Relaxed structures from a DFT study of these cases:
- BCl3 adsorbed on methylated amorphous SiO2 (a model of SiOCH), with 2.8 Si-CH3 and 1.4 OH per nm²
- the reaction O-H* + BCl3 → O-BCl2* + HCl on methylated amorphous SiO2 (a model of SiOCH), with 2.8 Si-CH3 and 1.4 OH per nm²

They can include metastable forms and reference structures, such as a clean host or a free molecule. Learned potentials proposed many of the starting structures, and made any amorphous part.

A slab (BC4Cl3H20O56Si29), relaxed in r2SCAN+rVV10 with the first 34 atoms held:
113
Lattice="12.0481 0 0 -0.1842 12.0409 0 0 0 30" pbc="T T F"
H 6.495 8.504 6
H 1.397 2.37 6.221
H 5.891 4.253 6.189
H 11.44 11.547 6.236
O 0.269 11.59 6.618
O 0.771 2.226 6.933
O 8.161 3.645 7.092
H 10.634 4.226 7.212
Si 6.606 3.958 7.436
Si 6.571 8.685 7.449
Si 0.771 0.764 7.654
O 7.192 10.182 7.744
H 2.94 4.14 7.884
Si 9.444 3.98 8.027
O 5.941 2.668 8.148
O 7.549 7.546 8.092
O 5.076 8.57 8.086
O 2.237 0.405 8.21
O 6.488 5.182 8.481
O 9.145 0.083 8.704
O 11.695 0.874 8.784
O 9.067 5.368 8.81
O 3.884 10.753 8.875
O 9.703 2.679 8.951
Si 7.654 6.183 8.968
Si 7.948 10.878 9
Si 3.326 0.06 9.346
Si 10.2 1.178 9.301
Si 4.285 9.267 9.312
O 8.806 9.659 9.647
O 2.968 8.441 9.835
O 6.863 11.426 10.101
O 5.329 9.28 10.562
O 2.308 11.819 10.685
Si 3.008 4.298 9.33
O 3.006 5.893 9.46
O 4.473 1.163 9.659
Si 5.358 2.517 9.662
O 4.378 3.746 9.99
O 1.796 3.595 10.148
O 7.32 6.459 10.519
Si 2.851 7.021 10.577
O 6.543 2.63 10.782
O 10.325 1.097 10.907
Si 9.201 9.491 11.218
O 1.411 6.787 11.288
O 10.669 10.056 11.518
O 11.738 3.262 11.562
O 4.147 7.02 11.567
Si 1.316 3.31 11.673
O 9.025 7.977 11.722
Si 7.084 11.473 11.714
Si 10.465 2.353 11.917
O 9.034 3.165 11.868
Si 4.976 8.389 11.915
Si 7.566 2.425 12.016
Si 7.687 7.089 11.955
Si 2.019 0.284 12.143
O 7.925 0.858 12.068
O 8.176 10.366 12.101
O 1.981 1.92 12.205
O 0.324 11.828 12.36
O 6.42 7.959 12.514
O 1.709 4.572 12.639
O 5.854 11.269 12.735
Si 1.165 6.116 12.753
Si 11.442 10.61 12.822
O 3.993 9.22 12.878
O 8.023 5.962 13.038
O 2.773 11.578 13.222
O 10.729 1.836 13.425
O 11.704 6.099 13.356
O 0.231 9.347 13.35
O 7.016 2.796 13.496
H 9.198 3.89 13.75
O 1.927 7.173 13.734
O 10.411 11.279 13.932
Si 3.358 10.254 13.961
Si 10.194 0.717 14.435
Si 1.129 8.462 14.382
Si 5.939 11.264 14.402
O 9.111 4.244 14.645
Si 8.497 5.766 14.588
H 7.051 9.162 14.749
H 8.275 10.417 14.717
O 8.682 1.06 14.816
O 6.142 0.762 14.885
Si 7.265 1.917 14.876
Si 11.321 6.429 14.948
O 2.276 9.472 14.878
O 9.731 6.765 14.97
O 4.533 10.691 14.953
C 7.272 10.185 15.061
H 6.204 5.54 15.425
O 0.081 7.791 15.412
Cl 1.559 1.199 15.547
H 11.465 4.089 15.674
C 7.098 6.086 15.729
H 6.86 7.151 15.712
O 10.916 0.965 15.952
C 11.847 5.043 16.033
H 0.889 4.984 16.064
H 7.253 10.217 16.153
C 7.117 2.805 16.47
H 6.209 3.407 16.5
H 10.384 1.482 16.576
B 0.255 0.609 16.67
H 7.967 3.441 16.698
H 7.336 5.823 16.76
Cl 0.07 10.857 16.929
H 11.501 5.192 17.058
H 7.019 2.043 17.248
Cl 0.128 1.58 18.221

A slab (BC4Cl3H20O56Si29), relaxed in r2SCAN+rVV10 with the first 34 atoms held:
113
Lattice="12.0481 0 0 -0.1842 12.0409 0 0 0 30" pbc="T T F"
H 6.495 8.504 6
H 1.397 2.37 6.221
H 5.891 4.253 6.189
H 11.44 11.547 6.236
O 0.269 11.59 6.618
O 0.771 2.226 6.933
O 8.161 3.645 7.092
H 10.634 4.226 7.212
Si 6.606 3.958 7.436
Si 6.571 8.685 7.449
Si 0.771 0.764 7.654
O 7.192 10.182 7.744
H 2.94 4.14 7.884
Si 9.444 3.98 8.027
O 5.941 2.668 8.148
O 7.549 7.546 8.092
O 5.076 8.57 8.086
O 2.237 0.405 8.21
O 6.488 5.182 8.481
O 9.145 0.083 8.704
O 11.695 0.874 8.784
O 9.067 5.368 8.81
O 3.884 10.753 8.875
O 9.703 2.679 8.951
Si 7.654 6.183 8.968
Si 7.948 10.878 9
Si 3.326 0.06 9.346
Si 10.2 1.178 9.301
Si 4.285 9.267 9.312
O 8.806 9.659 9.647
O 2.968 8.441 9.835
O 6.863 11.426 10.101
O 5.329 9.28 10.562
O 2.308 11.819 10.685
Si 3.016 4.3 9.33
O 3.022 5.895 9.467
O 4.474 1.163 9.663
Si 5.367 2.515 9.67
O 4.381 3.742 9.991
O 1.797 3.608 10.148
O 7.305 6.466 10.515
Si 2.852 7.023 10.58
O 6.538 2.633 10.807
O 10.325 1.085 10.903
Si 9.197 9.485 11.215
O 1.409 6.782 11.286
O 11.727 3.255 11.544
O 10.674 10.034 11.486
O 4.134 7.036 11.587
Si 1.297 3.315 11.662
O 9.019 7.971 11.719
Si 7.09 11.474 11.716
Si 10.469 2.326 11.932
O 9.045 3.155 11.875
Si 4.972 8.402 11.92
Si 7.579 2.417 12.036
Si 7.676 7.091 11.95
Si 2.002 0.295 12.129
O 7.936 0.852 12.052
O 8.169 10.354 12.1
O 1.971 1.929 12.203
O 0.311 11.838 12.327
O 6.412 7.965 12.517
O 1.687 4.567 12.648
Si 1.157 6.114 12.751
Si 11.439 10.606 12.786
O 5.861 11.291 12.751
O 3.993 9.256 12.877
O 8.004 5.96 13.028
O 0.29 9.357 13.276
O 2.724 11.612 13.261
O 10.766 1.803 13.418
O 11.697 6.123 13.352
O 7.066 2.763 13.535
H 9.227 3.895 13.72
O 1.933 7.163 13.737
O 10.429 11.236 13.906
Si 3.352 10.281 13.958
Si 1.137 8.471 14.339
Si 5.953 11.272 14.418
Si 10.308 0.695 14.509
O 9.185 4.279 14.606
Si 8.505 5.766 14.568
H 7.039 9.134 14.693
O 8.755 0.996 14.804
H 8.259 10.397 14.75
O 6.206 0.753 14.948
Si 7.378 1.875 14.908
Si 11.3 6.477 14.933
O 2.271 9.484 14.878
O 9.709 6.806 14.953
O 4.513 10.748 14.956
C 7.249 10.14 15.058
Cl 2.726 2.379 15.418
H 6.242 5.425 15.43
O 0.058 7.854 15.372
C 7.098 6.038 15.714
H 6.794 7.085 15.66
H 11.458 4.159 15.754
O 11.09 0.904 15.904
H 11.979 0.554 16.016
H 0.888 5.089 16.077
C 11.844 5.131 16.061
H 7.203 10.127 16.149
C 7.299 2.783 16.496
H 6.395 3.384 16.58
H 8.171 3.41 16.661
B 2.993 1.33 16.773
H 7.357 5.821 16.751
Cl 1.837 11.929 16.966
H 11.511 5.328 17.083
H 7.262 2.024 17.282
Cl 4.193 1.702 17.971

A slab (BC4Cl3H20O56Si29), relaxed in r2SCAN+rVV10 with the first 34 atoms held:
113
Lattice="12.0481 0 0 -0.1842 12.0409 0 0 0 30" pbc="T T F"
H 6.495 8.504 6
H 1.397 2.37 6.221
H 5.891 4.253 6.189
H 11.44 11.547 6.236
O 0.269 11.59 6.618
O 0.771 2.226 6.933
O 8.161 3.645 7.092
H 10.634 4.226 7.212
Si 6.606 3.958 7.436
Si 6.571 8.685 7.449
Si 0.771 0.764 7.654
O 7.192 10.182 7.744
H 2.94 4.14 7.884
Si 9.444 3.98 8.027
O 5.941 2.668 8.148
O 7.549 7.546 8.092
O 5.076 8.57 8.086
O 2.237 0.405 8.21
O 6.488 5.182 8.481
O 9.145 0.083 8.704
O 11.695 0.874 8.784
O 9.067 5.368 8.81
O 3.884 10.753 8.875
O 9.703 2.679 8.951
Si 7.654 6.183 8.968
Si 7.948 10.878 9
Si 3.326 0.06 9.346
Si 10.2 1.178 9.301
Si 4.285 9.267 9.312
O 8.806 9.659 9.647
O 2.968 8.441 9.835
O 6.863 11.426 10.101
O 5.329 9.28 10.562
O 2.308 11.819 10.685
Si 3.015 4.3 9.33
O 3.022 5.895 9.467
O 4.474 1.162 9.663
Si 5.367 2.515 9.67
O 4.38 3.742 9.991
O 1.796 3.607 10.147
O 7.306 6.466 10.515
Si 2.852 7.023 10.58
O 6.537 2.634 10.807
O 10.326 1.085 10.903
Si 9.199 9.485 11.215
O 1.41 6.782 11.287
O 11.727 3.256 11.548
O 10.676 10.033 11.485
O 4.134 7.037 11.587
Si 1.298 3.314 11.663
O 9.019 7.971 11.72
Si 7.091 11.474 11.715
Si 10.468 2.326 11.933
O 9.044 3.155 11.874
Si 4.972 8.403 11.92
Si 7.579 2.417 12.034
Si 7.676 7.093 11.951
Si 2.004 0.294 12.129
O 7.936 0.853 12.051
O 8.172 10.355 12.099
O 1.972 1.928 12.203
O 0.313 11.836 12.331
O 6.412 7.967 12.518
O 1.692 4.566 12.647
Si 1.16 6.114 12.752
Si 11.439 10.604 12.787
O 5.863 11.29 12.751
O 3.991 9.256 12.876
O 8.001 5.963 13.032
O 0.288 9.355 13.278
O 2.727 11.614 13.261
O 10.762 1.802 13.418
O 11.701 6.12 13.355
O 7.065 2.763 13.534
H 9.223 3.898 13.718
O 1.936 7.164 13.737
O 10.428 11.234 13.904
Si 3.353 10.281 13.958
Si 1.139 8.47 14.34
Si 5.954 11.273 14.418
Si 10.303 0.693 14.509
O 9.182 4.278 14.606
Si 8.506 5.768 14.57
H 7.011 9.13 14.748
H 8.256 10.372 14.711
O 8.749 0.989 14.802
O 6.2 0.755 14.946
Si 7.375 1.874 14.906
Si 11.303 6.475 14.935
O 2.272 9.485 14.878
O 9.713 6.806 14.952
O 4.515 10.745 14.956
C 7.252 10.147 15.063
Cl 2.798 2.426 15.403
H 6.235 5.461 15.436
O 0.063 7.851 15.375
C 7.11 6.043 15.729
H 6.833 7.099 15.709
H 11.441 4.16 15.765
O 11.081 0.903 15.906
H 11.984 0.587 16.007
H 0.886 5.071 16.07
C 11.843 5.128 16.064
H 7.244 10.18 16.155
C 7.301 2.782 16.494
H 6.407 3.4 16.57
H 8.182 3.394 16.665
B 3.024 1.367 16.758
H 7.371 5.791 16.757
Cl 1.854 11.971 16.917
H 11.523 5.336 17.088
H 7.244 2.025 17.28
Cl 4.196 1.721 17.988

A slab (BC4Cl3H20O56Si29), relaxed in r2SCAN+rVV10 with the first 34 atoms held:
113
Lattice="12.0481 0 0 -0.1842 12.0409 0 0 0 30" pbc="T T F"
H 6.495 8.504 6
H 1.397 2.37 6.221
H 5.891 4.253 6.189
H 11.44 11.547 6.236
O 0.269 11.59 6.618
O 0.771 2.226 6.933
O 8.161 3.645 7.092
H 10.634 4.226 7.212
Si 6.606 3.958 7.436
Si 6.571 8.685 7.449
Si 0.771 0.764 7.654
O 7.192 10.182 7.744
H 2.94 4.14 7.884
Si 9.444 3.98 8.027
O 5.941 2.668 8.148
O 7.549 7.546 8.092
O 5.076 8.57 8.086
O 2.237 0.405 8.21
O 6.488 5.182 8.481
O 9.145 0.083 8.704
O 11.695 0.874 8.784
O 9.067 5.368 8.81
O 3.884 10.753 8.875
O 9.703 2.679 8.951
Si 7.654 6.183 8.968
Si 7.948 10.878 9
Si 3.326 0.06 9.346
Si 10.2 1.178 9.301
Si 4.285 9.267 9.312
O 8.806 9.659 9.647
O 2.968 8.441 9.835
O 6.863 11.426 10.101
O 5.329 9.28 10.562
O 2.308 11.819 10.685
Si 3.019 4.301 9.33
O 3.009 5.894 9.474
O 4.47 1.166 9.661
Si 5.366 2.514 9.67
O 4.388 3.749 9.989
O 1.808 3.593 10.148
O 7.308 6.461 10.517
Si 2.847 7.026 10.587
O 6.53 2.614 10.817
O 10.331 1.095 10.903
Si 9.204 9.476 11.21
O 1.407 6.791 11.299
O 11.728 3.281 11.534
O 10.687 10.019 11.471
O 4.134 7.036 11.587
Si 1.303 3.322 11.664
O 9.019 7.965 11.718
Si 7.097 11.465 11.716
Si 10.463 2.36 11.899
O 9.031 3.164 11.854
Si 4.967 8.406 11.922
Si 7.575 2.407 12.042
Si 7.673 7.089 11.955
Si 2.008 0.291 12.134
O 7.949 0.844 12.068
O 8.189 10.357 12.095
O 1.95 1.927 12.218
O 0.316 11.826 12.338
O 6.41 7.967 12.514
O 1.692 4.573 12.646
O 5.87 11.267 12.743
Si 1.16 6.123 12.767
Si 11.448 10.586 12.774
O 3.977 9.256 12.869
O 8.001 5.963 13.039
O 0.27 9.342 13.297
O 2.738 11.621 13.261
O 10.757 1.831 13.394
O 11.705 6.109 13.378
O 7.09 2.753 13.548
H 9.184 3.904 13.718
O 1.936 7.173 13.748
O 10.395 11.237 13.859
Si 3.355 10.284 13.966
Si 10.277 0.683 14.413
Si 1.139 8.475 14.368
Si 5.972 11.236 14.414
O 9.176 4.277 14.609
Si 8.501 5.773 14.583
H 7.048 9.097 14.679
H 8.279 10.35 14.749
O 6.247 0.718 14.926
O 8.795 1.023 14.873
Si 7.374 1.873 14.934
O 2.265 9.503 14.882
O 4.533 10.721 14.949
Si 11.301 6.478 14.958
O 9.711 6.806 14.961
C 7.265 10.101 15.046
O 0.067 7.844 15.395
H 6.247 5.416 15.46
H 11.855 1.817 15.619
O 11.374 0.978 15.682
C 7.098 6.042 15.731
H 6.781 7.085 15.667
H 11.25 4.22 15.923
H 0.837 4.929 15.982
C 11.818 5.132 16.101
H 7.219 10.088 16.138
C 7.223 2.773 16.514
H 6.277 3.313 16.571
H 8.046 3.454 16.704
H 7.364 5.843 16.769
H 11.66 5.431 17.139
Cl 10.196 10.959 17.106
B 11.334 0.466 17.207
H 7.22 2.016 17.301
Cl 1.027 0.26 17.664
Cl 10.489 1.792 18.135

A slab (BC4Cl3H20O56Si29), relaxed in r2SCAN+rVV10 with the first 34 atoms held:
113
Lattice="12.0481 0 0 -0.1842 12.0409 0 0 0 30" pbc="T T F"
H 6.495 8.504 6
H 1.397 2.37 6.221
H 5.891 4.253 6.189
H 11.44 11.547 6.236
O 0.269 11.59 6.618
O 0.771 2.226 6.933
O 8.161 3.645 7.092
H 10.634 4.226 7.212
Si 6.606 3.958 7.436
Si 6.571 8.685 7.449
Si 0.771 0.764 7.654
O 7.192 10.182 7.744
H 2.94 4.14 7.884
Si 9.444 3.98 8.027
O 5.941 2.668 8.148
O 7.549 7.546 8.092
O 5.076 8.57 8.086
O 2.237 0.405 8.21
O 6.488 5.182 8.481
O 9.145 0.083 8.704
O 11.695 0.874 8.784
O 9.067 5.368 8.81
O 3.884 10.753 8.875
O 9.703 2.679 8.951
Si 7.654 6.183 8.968
Si 7.948 10.878 9
Si 3.326 0.06 9.346
Si 10.2 1.178 9.301
Si 4.285 9.267 9.312
O 8.806 9.659 9.647
O 2.968 8.441 9.835
O 6.863 11.426 10.101
O 5.329 9.28 10.562
O 2.308 11.819 10.685
Si 3.016 4.299 9.33
O 3.02 5.894 9.467
O 4.474 1.163 9.663
Si 5.367 2.515 9.67
O 4.382 3.743 9.991
O 1.8 3.603 10.149
O 7.306 6.465 10.515
Si 2.851 7.023 10.579
O 6.539 2.633 10.806
O 10.325 1.085 10.903
Si 9.196 9.485 11.215
O 1.409 6.782 11.285
O 11.728 3.255 11.544
O 10.672 10.034 11.489
O 4.134 7.036 11.586
Si 1.299 3.313 11.664
O 9.02 7.97 11.719
Si 7.088 11.473 11.716
Si 10.47 2.325 11.932
O 9.046 3.154 11.876
Si 4.974 8.401 11.919
Si 7.579 2.417 12.035
Si 7.678 7.09 11.95
Si 2.001 0.293 12.129
O 7.934 0.852 12.053
O 8.167 10.352 12.1
O 1.971 1.927 12.208
O 0.31 11.836 12.328
O 6.413 7.963 12.517
O 1.69 4.567 12.646
Si 1.158 6.114 12.749
Si 11.437 10.606 12.789
O 5.859 11.291 12.75
O 3.998 9.254 12.88
O 8.006 5.96 13.029
O 0.287 9.357 13.281
O 2.722 11.607 13.259
O 10.769 1.803 13.417
O 11.698 6.122 13.351
O 7.064 2.766 13.533
H 9.225 3.895 13.713
O 1.934 7.163 13.734
O 10.43 11.237 13.91
Si 3.352 10.278 13.958
Si 1.138 8.468 14.34
Si 5.95 11.276 14.417
Si 10.308 0.699 14.511
O 9.186 4.275 14.602
Si 8.508 5.763 14.568
H 7.026 9.134 14.703
H 8.252 10.393 14.746
O 8.755 1.002 14.799
O 6.208 0.756 14.944
Si 7.378 1.879 14.906
Si 11.303 6.471 14.933
O 2.274 9.479 14.878
O 9.713 6.801 14.955
O 4.506 10.758 14.958
C 7.242 10.142 15.06
H 6.241 5.433 15.431
O 0.061 7.848 15.374
Cl 2.791 2.233 15.51
C 7.103 6.036 15.718
H 6.807 7.086 15.673
H 11.456 4.153 15.75
O 11.084 0.91 15.908
H 11.968 0.552 16.032
H 0.893 5.074 16.065
C 11.849 5.122 16.056
H 7.201 10.138 16.152
C 7.298 2.784 16.497
H 6.376 3.355 16.597
H 8.152 3.436 16.653
B 3.038 1.114 16.814
H 7.361 5.81 16.753
Cl 1.742 11.821 17.039
H 11.524 5.319 17.08
H 7.297 2.021 17.28
Cl 4.347 1.31 17.933

A slab (BC4Cl3H20O56Si29), relaxed in r2SCAN+rVV10 with the first 34 atoms held:
113
Lattice="12.0481 0 0 -0.1842 12.0409 0 0 0 30" pbc="T T F"
H 6.495 8.504 6
H 1.397 2.37 6.221
H 5.891 4.253 6.189
H 11.44 11.547 6.236
O 0.269 11.59 6.618
O 0.771 2.226 6.933
O 8.161 3.645 7.092
H 10.634 4.226 7.212
Si 6.606 3.958 7.436
Si 6.571 8.685 7.449
Si 0.771 0.764 7.654
O 7.192 10.182 7.744
H 2.94 4.14 7.884
Si 9.444 3.98 8.027
O 5.941 2.668 8.148
O 7.549 7.546 8.092
O 5.076 8.57 8.086
O 2.237 0.405 8.21
O 6.488 5.182 8.481
O 9.145 0.083 8.704
O 11.695 0.874 8.784
O 9.067 5.368 8.81
O 3.884 10.753 8.875
O 9.703 2.679 8.951
Si 7.654 6.183 8.968
Si 7.948 10.878 9
Si 3.326 0.06 9.346
Si 10.2 1.178 9.301
Si 4.285 9.267 9.312
O 8.806 9.659 9.647
O 2.968 8.441 9.835
O 6.863 11.426 10.101
O 5.329 9.28 10.562
O 2.308 11.819 10.685
Si 3.014 4.3 9.33
O 3.016 5.895 9.466
O 4.473 1.163 9.661
Si 5.364 2.514 9.668
O 4.38 3.743 9.991
O 1.796 3.606 10.147
O 7.306 6.466 10.515
Si 2.85 7.023 10.58
O 6.536 2.625 10.805
O 10.321 1.087 10.904
Si 9.203 9.483 11.214
O 1.408 6.788 11.287
O 11.726 3.258 11.543
O 10.679 10.034 11.485
O 4.137 7.031 11.582
Si 1.298 3.316 11.663
O 9.018 7.97 11.721
Si 7.091 11.468 11.714
Si 10.463 2.335 11.927
O 9.037 3.158 11.869
Si 4.967 8.402 11.918
Si 7.575 2.415 12.034
Si 7.673 7.093 11.951
Si 2.008 0.295 12.134
O 7.929 0.848 12.072
O 8.178 10.355 12.097
O 1.973 1.93 12.202
O 0.313 11.842 12.335
O 6.408 7.966 12.518
O 1.683 4.572 12.645
O 5.86 11.263 12.739
Si 1.153 6.12 12.751
Si 11.436 10.613 12.788
O 3.972 9.248 12.864
O 7.997 5.959 13.031
O 11.69 6.127 13.349
O 0.276 9.364 13.29
O 2.736 11.612 13.26
O 10.749 1.823 13.42
O 7.061 2.768 13.532
O 1.923 7.168 13.741
H 9.211 3.888 13.762
O 10.403 11.251 13.887
Si 3.352 10.277 13.959
Si 1.131 8.478 14.348
Si 5.963 11.245 14.404
Si 10.304 0.701 14.498
O 9.146 4.278 14.644
Si 8.489 5.777 14.575
H 7.069 9.122 14.715
H 8.283 10.392 14.713
O 6.215 0.729 14.917
O 8.769 1.043 14.86
Si 7.354 1.877 14.904
Si 11.291 6.486 14.928
O 9.7 6.812 14.947
O 2.269 9.487 14.882
O 4.536 10.702 14.946
C 7.281 10.14 15.047
H 6.21 5.494 15.427
O 0.051 7.855 15.378
Cl 2.405 2.391 15.466
H 11.452 4.165 15.702
C 7.088 6.069 15.725
H 6.819 7.128 15.7
O 11.225 0.796 15.831
H 0.859 5.089 16.104
C 11.817 5.13 16.051
H 7.256 10.156 16.14
H 10.995 1.468 16.478
C 7.174 2.786 16.487
H 6.256 3.373 16.501
H 8.015 3.438 16.708
H 7.339 5.818 16.755
B 1.884 1.523 16.881
H 11.447 5.298 17.064
Cl 2.127 11.903 17.103
H 7.091 2.034 17.275
Cl 0.979 2.366 18.125

A slab (C4H20O56Si29), relaxed in r2SCAN+rVV10 with the first 34 atoms held:
109
Lattice="12.0481 0 0 -0.1842 12.0409 0 0 0 30" pbc="T T F"
H 6.495 8.504 6
H 1.397 2.37 6.221
H 5.891 4.253 6.189
H 11.44 11.547 6.236
O 0.269 11.59 6.618
O 0.771 2.226 6.933
O 8.161 3.645 7.092
H 10.634 4.226 7.212
Si 6.606 3.958 7.436
Si 6.571 8.685 7.449
Si 0.771 0.764 7.654
O 7.192 10.182 7.744
H 2.94 4.14 7.884
Si 9.444 3.98 8.027
O 5.941 2.668 8.148
O 7.549 7.546 8.092
O 5.076 8.57 8.086
O 2.237 0.405 8.21
O 6.488 5.182 8.481
O 9.145 0.083 8.704
O 11.695 0.874 8.784
O 9.067 5.368 8.81
O 3.884 10.753 8.875
O 9.703 2.679 8.951
Si 7.654 6.183 8.968
Si 7.948 10.878 9
Si 3.326 0.06 9.346
Si 10.2 1.178 9.301
Si 4.285 9.267 9.312
O 8.806 9.659 9.647
O 2.968 8.441 9.835
O 6.863 11.426 10.101
O 5.329 9.28 10.562
O 2.308 11.819 10.685
Si 3.014 4.298 9.331
O 3.012 5.893 9.468
O 4.473 1.164 9.661
Si 5.366 2.514 9.669
O 4.383 3.745 9.99
O 1.801 3.598 10.151
O 7.306 6.463 10.516
Si 2.85 7.024 10.58
O 6.536 2.625 10.808
O 10.322 1.086 10.904
Si 9.204 9.481 11.212
O 1.408 6.793 11.289
O 11.726 3.259 11.543
O 10.683 10.025 11.478
O 4.136 7.032 11.582
Si 1.298 3.314 11.667
O 9.019 7.968 11.719
Si 7.093 11.465 11.714
Si 10.465 2.333 11.926
O 9.039 3.155 11.869
Si 4.968 8.402 11.919
Si 7.577 2.412 12.036
Si 7.674 7.091 11.952
Si 2.005 0.292 12.134
O 7.931 0.846 12.068
O 8.179 10.353 12.096
O 1.965 1.927 12.214
O 0.314 11.83 12.332
O 6.409 7.964 12.517
O 1.682 4.575 12.644
O 5.863 11.26 12.741
Si 1.155 6.123 12.751
Si 11.436 10.602 12.784
O 3.975 9.247 12.869
O 8.004 5.961 13.034
O 11.693 6.13 13.35
O 0.272 9.352 13.291
O 2.737 11.614 13.259
O 10.755 1.817 13.417
O 7.07 2.764 13.537
H 9.207 3.883 13.747
O 1.927 7.169 13.743
O 10.396 11.235 13.875
Si 3.353 10.278 13.96
Si 1.134 8.478 14.352
Si 5.964 11.243 14.407
Si 10.316 0.687 14.492
O 9.166 4.275 14.63
Si 8.498 5.77 14.575
H 7.068 9.115 14.699
H 8.28 10.387 14.728
O 8.78 1.033 14.849
O 6.227 0.726 14.921
Si 7.37 1.869 14.906
Si 11.299 6.482 14.93
O 2.266 9.495 14.883
O 4.532 10.711 14.948
O 9.708 6.802 14.96
C 7.274 10.128 15.047
H 6.228 5.455 15.431
O 0.059 7.848 15.385
H 11.45 4.158 15.682
C 7.094 6.05 15.724
H 6.805 7.103 15.686
O 11.252 0.755 15.811
C 11.836 5.113 16.039
H 0.879 5.066 16.068
H 7.237 10.13 16.14
H 11.183 1.532 16.368
C 7.21 2.773 16.494
H 6.277 3.334 16.54
H 8.039 3.444 16.693
H 7.348 5.815 16.758
H 11.484 5.276 17.06
H 7.172 2.014 17.279

A slab (BC4Cl2H19O56Si29), relaxed in r2SCAN+rVV10 with the first 34 atoms held:
111
Lattice="12.0481 0 0 -0.1842 12.0409 0 0 0 30" pbc="T T F"
H 6.495 8.504 6
H 1.397 2.37 6.221
H 5.891 4.253 6.189
H 11.44 11.547 6.236
O 0.269 11.59 6.618
O 0.771 2.226 6.933
O 8.161 3.645 7.092
H 10.634 4.226 7.212
Si 6.606 3.958 7.436
Si 6.571 8.685 7.449
Si 0.771 0.764 7.654
O 7.192 10.182 7.744
H 2.94 4.14 7.884
Si 9.444 3.98 8.027
O 5.941 2.668 8.148
O 7.549 7.546 8.092
O 5.076 8.57 8.086
O 2.237 0.405 8.21
O 6.488 5.182 8.481
O 9.145 0.083 8.704
O 11.695 0.874 8.784
O 9.067 5.368 8.81
O 3.884 10.753 8.875
O 9.703 2.679 8.951
Si 7.654 6.183 8.968
Si 7.948 10.878 9
Si 3.326 0.06 9.346
Si 10.2 1.178 9.301
Si 4.285 9.267 9.312
O 8.806 9.659 9.647
O 2.968 8.441 9.835
O 6.863 11.426 10.101
O 5.329 9.28 10.562
O 2.308 11.819 10.685
Si 3.012 4.302 9.329
O 3.014 5.896 9.465
O 4.474 1.163 9.662
Si 5.364 2.516 9.668
O 4.378 3.744 9.99
O 1.794 3.61 10.147
O 7.311 6.466 10.516
Si 2.852 7.023 10.581
O 6.537 2.634 10.804
O 10.329 1.091 10.905
Si 9.204 9.486 11.213
O 1.412 6.789 11.295
O 10.679 10.042 11.484
O 11.733 3.263 11.556
O 4.141 7.03 11.58
Si 1.307 3.319 11.667
O 9.023 7.973 11.72
Si 7.09 11.468 11.715
Si 10.47 2.338 11.928
O 9.042 3.156 11.876
Si 4.971 8.4 11.919
Si 7.575 2.416 12.032
Si 7.679 7.095 11.952
Si 2.014 0.295 12.134
O 7.932 0.851 12.055
O 8.181 10.359 12.098
O 1.982 1.93 12.192
O 0.323 11.834 12.347
O 6.414 7.968 12.516
O 1.699 4.573 12.646
O 5.864 11.267 12.745
Si 1.166 6.119 12.76
Si 11.445 10.603 12.788
O 3.979 9.241 12.872
O 8.007 5.966 13.034
O 2.756 11.612 13.246
O 0.269 9.345 13.29
O 10.761 1.815 13.422
O 11.707 6.117 13.366
O 7.062 2.764 13.531
H 9.203 3.897 13.722
O 1.937 7.172 13.745
O 10.419 11.237 13.903
Si 3.356 10.277 13.958
Si 1.136 8.475 14.353
Si 5.957 11.25 14.413
Si 10.281 0.691 14.472
O 9.168 4.273 14.612
Si 8.504 5.769 14.575
H 7.04 9.121 14.735
H 8.271 10.374 14.716
O 8.743 0.993 14.802
O 6.198 0.737 14.921
Si 7.354 1.868 14.901
Si 11.305 6.474 14.945
O 2.257 9.507 14.879
O 9.714 6.802 14.957
O 4.53 10.707 14.953
C 7.267 10.138 15.058
H 6.234 5.453 15.434
O 0.065 7.847 15.388
Cl 1.588 1.684 15.473
C 7.103 6.044 15.728
H 6.816 7.097 15.699
H 11.376 4.173 15.771
O 11.082 0.87 15.881
H 0.863 5.012 16.063
C 11.823 5.118 16.074
H 7.249 10.163 16.15
B 0.164 1.302 16.437
C 7.246 2.763 16.494
H 6.331 3.35 16.562
H 8.101 3.404 16.684
H 7.359 5.8 16.759
H 11.523 5.333 17.101
H 7.202 1.999 17.275
Cl 0.252 1.5 18.178
